Relaxed structures: R3m KBrO3(11-20) on P42/mnm SnO2(101)

3 cells of KBrO3(11-20) on 3 of SnO2(101), with [2-201] along [1-1-1]; the film is strained by +4.7% and −4.4% in the plane and +0.0% along its normal. The learned potential PET-MAD placed the film on the substrate, for up to three pairs of terminations. DFT then relaxed up to 6 Å on each side of the interface, with the rest of the substrate held and the rest of the film rigid, and the same atoms of each slab alone.

The interface (21 Br, 21 K, 147 O and 42 Sn atoms), relaxed in r2SCAN+rVV10:
231
Lattice="4.7519 5.7317 0 -9.5039 5.7317 0 0 0 51.84" pbc="T T F"
O -3.258 3.852 6.531
O 1.494 3.851 6.531
O -8.627 6.72 6.533
O -3.876 6.72 6.533
O 0.876 6.72 6.533
O -3.258 9.583 6.531
Sn -2.557 2.227 7.405
Sn -4.57 5.092 7.405
Sn 0.182 5.092 7.405
Sn -7.309 7.959 7.405
Sn -2.557 7.959 7.405
Sn -4.57 10.824 7.405
O -0.912 3.379 8.105
O -6.218 6.245 8.103
O -1.466 6.245 8.103
O 3.286 6.245 8.103
O -5.663 9.11 8.105
O -0.912 9.11 8.105
O -3.297 2.027 9.286
O 1.455 2.027 9.286
O -3.832 4.892 9.287
O 0.92 4.892 9.287
O -3.297 7.759 9.286
O -3.832 10.623 9.287
Sn -4.784 3.222 10.013
Sn -0.032 3.222 10.013
Sn -7.097 6.088 10.012
Sn -2.345 6.088 10.012
Sn 2.407 6.088 10.012
Sn -4.784 8.953 10.013
O -0.927 1.568 10.833
O -6.204 4.433 10.831
O -1.452 4.433 10.831
O 3.3 4.433 10.831
O -5.679 7.3 10.833
O -0.927 7.299 10.833
O -3.828 3.098 11.86
O 0.923 3.098 11.86
O -8.052 5.964 11.86
O -3.3 5.964 11.86
O 1.452 5.964 11.86
O -3.828 8.829 11.86
Sn 0 1.436 12.672
Sn -7.128 4.302 12.672
Sn -2.376 4.302 12.672
Sn 2.376 4.302 12.672
Sn -4.752 7.168 12.672
Sn 0 7.168 12.672
O -1.452 2.64 13.485
O -5.676 5.506 13.485
O -0.923 5.506 13.485
O 3.828 5.506 13.485
O -6.204 8.372 13.485
O -1.452 8.372 13.485
O 0.923 1.306 14.517
O -3.3 4.172 14.517
O 1.452 4.172 14.517
O -3.828 7.037 14.517
O 0.924 7.037 14.517
O -3.3 9.903 14.517
Sn -2.376 2.51 15.329
Sn -4.752 5.376 15.329
Sn 0 5.376 15.329
Sn -7.128 8.242 15.329
Sn -2.376 8.242 15.329
Sn -4.752 11.107 15.329
O -5.676 3.714 16.142
O -0.923 3.714 16.142
O -6.204 6.58 16.142
O -1.452 6.58 16.142
O 3.3 6.58 16.142
O -5.676 9.446 16.142
O -3.3 2.38 17.174
O 1.452 2.38 17.174
O -8.58 5.246 17.174
O -3.828 5.246 17.174
O 0.924 5.246 17.174
O -3.3 8.111 17.174
Sn -4.752 3.584 17.986
Sn 0 3.584 17.986
Sn -7.128 6.45 17.986
Sn -2.376 6.45 17.986
Sn 2.376 6.45 17.986
Sn -4.752 9.316 17.986
O -0.923 1.922 18.799
O -6.204 4.788 18.799
O -1.452 4.788 18.799
O 3.3 4.788 18.799
O -5.676 7.654 18.799
O -0.923 7.654 18.799
O 0.924 3.443 19.82
O -3.832 3.472 19.833
O -8.053 6.315 19.838
O -3.299 6.311 19.83
O 1.45 6.336 19.817
O -3.822 9.176 19.831
Sn -0.002 1.783 20.639
Sn -2.393 4.658 20.648
Sn 2.356 4.672 20.61
Sn -4.715 7.505 20.645
Sn 0.025 7.556 20.646
Sn -7.163 4.654 20.669
O -6.197 8.712 21.335
O -1.432 3.021 21.422
O 3.832 5.841 21.403
O -5.69 5.857 21.433
O -0.925 5.881 21.36
O -1.468 8.724 21.435
O 0.874 1.631 22.527
O 1.46 4.501 22.45
O 0.966 7.395 22.504
O -3.255 4.544 22.559
O -3.872 7.375 22.567
O -3.332 10.22 22.573
Sn -7.042 8.48 23.128
Sn -0.073 5.691 23.174
Sn -2.212 2.873 23.319
Sn -4.888 5.646 23.311
Sn 4.606 5.635 23.296
Sn -2.265 8.494 23.323
O -1.456 1.228 24.101
O -0.682 4.071 24.127
O -6.346 6.912 24.119
O -1.327 6.917 24.117
O -5.87 9.762 24.089
O -5.724 4.059 24.16
O -2.879 3.432 25.259
O -4.093 6.08 25.285
O -3.237 8.565 25.337
O -9.181 5.662 25.487
Br -4.544 7.637 25.881
Br 3.506 5.349 26.2
K 0.172 2.642 26.257
Br -4.049 2.996 26.402
K -6.856 5.015 26.384
K -1.662 5.836 26.477
O 0.819 7.1 26.564
O -5.857 9.603 26.93
O 3.608 6.376 27.495
O -4.193 7.347 27.462
O -3.276 3.66 27.719
O -1.305 8.775 28.148
O 0.34 4.618 28.155
O -7.492 6.941 28.176
O -3.55 10.413 29.276
Br -8.503 6.327 29.358
O -1.998 6.546 29.357
K 1.61 7.121 29.376
Br -2.226 8.193 29.403
Br -0.654 4.281 29.452
K -4.683 5.308 29.49
K -6.254 9.145 29.478
O -0.59 2.638 29.603
O 0.22 4.847 30.755
O -7.7 6.757 30.755
O -1.364 8.668 30.755
O -2.951 3.893 31.065
O 3.385 5.803 31.065
O -4.535 7.714 31.065
K 0.003 2.411 32.388
Br -3.813 3.33 32.387
O 2.829 3.608 32.387
Br 2.523 5.24 32.387
O -5.091 5.519 32.387
K -1.581 6.232 32.388
Br -5.397 7.151 32.387
O 1.245 7.429 32.387
K -3.165 10.053 32.388
O -2.948 3.891 33.708
O 3.388 5.802 33.708
O -4.532 7.713 33.708
O 0.217 4.848 34.018
O -7.703 6.759 34.018
O -1.367 8.669 34.018
O -0.339 2.653 35.34
Br -0.645 4.285 35.34
K -4.749 5.277 35.341
Br -8.565 6.195 35.34
O -1.923 6.474 35.34
K 1.587 7.188 35.341
Br -2.229 8.106 35.34
K -6.333 9.098 35.341
O -3.507 10.295 35.34
O 0.22 4.847 36.661
O -7.7 6.757 36.661
O -1.364 8.668 36.661
O -2.951 3.893 36.971
O 3.385 5.803 36.971
O -4.535 7.714 36.971
K 0.003 2.411 38.294
Br -3.813 3.33 38.293
O 2.829 3.608 38.293
Br 2.523 5.24 38.293
O -5.091 5.519 38.293
K -1.581 6.232 38.294
Br -5.397 7.151 38.293
O 1.245 7.429 38.293
K -3.165 10.053 38.294
O -2.948 3.891 39.614
O 3.388 5.802 39.614
O -4.532 7.713 39.614
O 0.217 4.848 39.924
O -7.703 6.759 39.924
O -1.367 8.669 39.924
O -0.475 2.688 41.256
Br -0.635 4.343 41.261
K -4.712 5.339 41.346
Br -8.555 6.254 41.261
O -2.059 6.509 41.256
K 1.624 7.249 41.346
Br -2.219 8.164 41.261
K -6.296 9.16 41.346
O -3.643 10.33 41.256
O 0.344 4.813 42.533
O -7.576 6.724 42.533
O -1.241 8.634 42.533
O -2.966 3.934 42.951
O 3.37 5.845 42.951
O -4.55 7.755 42.951
K 0.287 2.46 44.13
K -1.296 6.282 44.13
K -2.881 10.103 44.13
O 2.709 3.736 44.378
O -5.211 5.646 44.378
O 1.125 7.557 44.378
Br -3.333 3.454 44.505
Br 3.003 5.364 44.505
Br -4.917 7.275 44.505
O -1.875 3.616 45.284
O 4.461 5.526 45.284
O -3.458 7.437 45.284

The strained slab of R3m KBrO3(11-20) alone (21 Br, 21 K and 63 O atoms), relaxed in r2SCAN+rVV10:
105
Lattice="4.7519 5.7317 0 -9.5039 5.7317 0 0 0 33.6" pbc="T T F"
O -1.933 3.63 6.874
O 4.399 5.532 6.874
O -3.513 7.446 6.875
Br -3.374 3.447 7.673
Br 2.958 5.352 7.675
Br -4.957 7.268 7.671
O 2.692 3.72 7.81
O -5.225 5.636 7.805
O 1.116 7.546 7.809
K 0.24 2.469 8.03
K -1.337 6.294 8.028
K -2.925 10.115 8.029
O -2.99 3.946 9.214
O 3.345 5.85 9.216
O -4.574 7.765 9.213
O 0.289 4.817 9.611
O -7.632 6.727 9.611
O -1.294 8.641 9.611
K -4.761 5.335 10.826
K 1.574 7.245 10.826
K -6.346 9.154 10.827
O -0.503 2.683 10.883
Br -0.676 4.336 10.887
Br -8.597 6.246 10.888
O -2.085 6.505 10.881
Br -2.26 8.157 10.887
O -3.671 10.325 10.884
O 0.187 4.842 12.217
O -7.733 6.753 12.217
O -1.397 8.663 12.217
O -2.984 3.888 12.527
O 3.352 5.799 12.527
O -4.568 7.71 12.527
Br -3.846 3.325 13.849
O 2.796 3.604 13.849
Br 2.49 5.236 13.849
O -5.124 5.514 13.849
Br -5.43 7.146 13.849
O 1.212 7.425 13.849
K -0.03 2.407 13.85
K -1.614 6.228 13.85
K -3.198 10.049 13.85
O -2.981 3.887 15.17
O 3.355 5.798 15.17
O -4.565 7.708 15.17
O 0.184 4.844 15.48
O -7.736 6.754 15.48
O -1.4 8.665 15.48
O -0.372 2.649 16.802
Br -0.678 4.28 16.802
K -4.782 5.273 16.803
Br -8.598 6.191 16.802
O -1.956 6.47 16.802
K 1.554 7.183 16.803
Br -2.262 8.102 16.802
K -6.366 9.094 16.803
O -3.54 10.291 16.802
O 0.187 4.842 18.123
O -7.733 6.753 18.123
O -1.397 8.663 18.123
O -2.984 3.888 18.433
O 3.352 5.799 18.433
O -4.568 7.71 18.433
K -0.03 2.407 19.756
Br -3.846 3.325 19.755
O 2.796 3.604 19.755
Br 2.49 5.236 19.755
O -5.124 5.514 19.755
K -1.614 6.228 19.756
Br -5.43 7.146 19.755
O 1.212 7.425 19.755
K -3.198 10.049 19.756
O -2.981 3.887 21.076
O 3.355 5.798 21.076
O -4.565 7.708 21.076
O 0.184 4.844 21.386
O -7.736 6.754 21.386
O -1.4 8.665 21.386
O -0.508 2.684 22.718
Br -0.668 4.339 22.724
Br -8.588 6.249 22.724
O -2.092 6.505 22.718
Br -2.252 8.16 22.724
O -3.676 10.326 22.718
K -4.745 5.335 22.808
K 1.591 7.245 22.808
K -6.329 9.156 22.808
O 0.31 4.809 23.995
O -7.609 6.719 23.995
O -1.274 8.63 23.995
O -2.999 3.93 24.413
O 3.337 5.84 24.413
O -4.583 7.751 24.413
K 0.255 2.456 25.592
K -1.33 6.277 25.592
K -2.914 10.098 25.592
O 2.676 3.731 25.84
O -5.244 5.642 25.84
O 1.092 7.552 25.84
Br -3.366 3.449 25.967
Br 2.97 5.36 25.967
Br -4.95 7.27 25.967
O -1.908 3.611 26.746
O 4.428 5.522 26.746
O -3.492 7.432 26.746
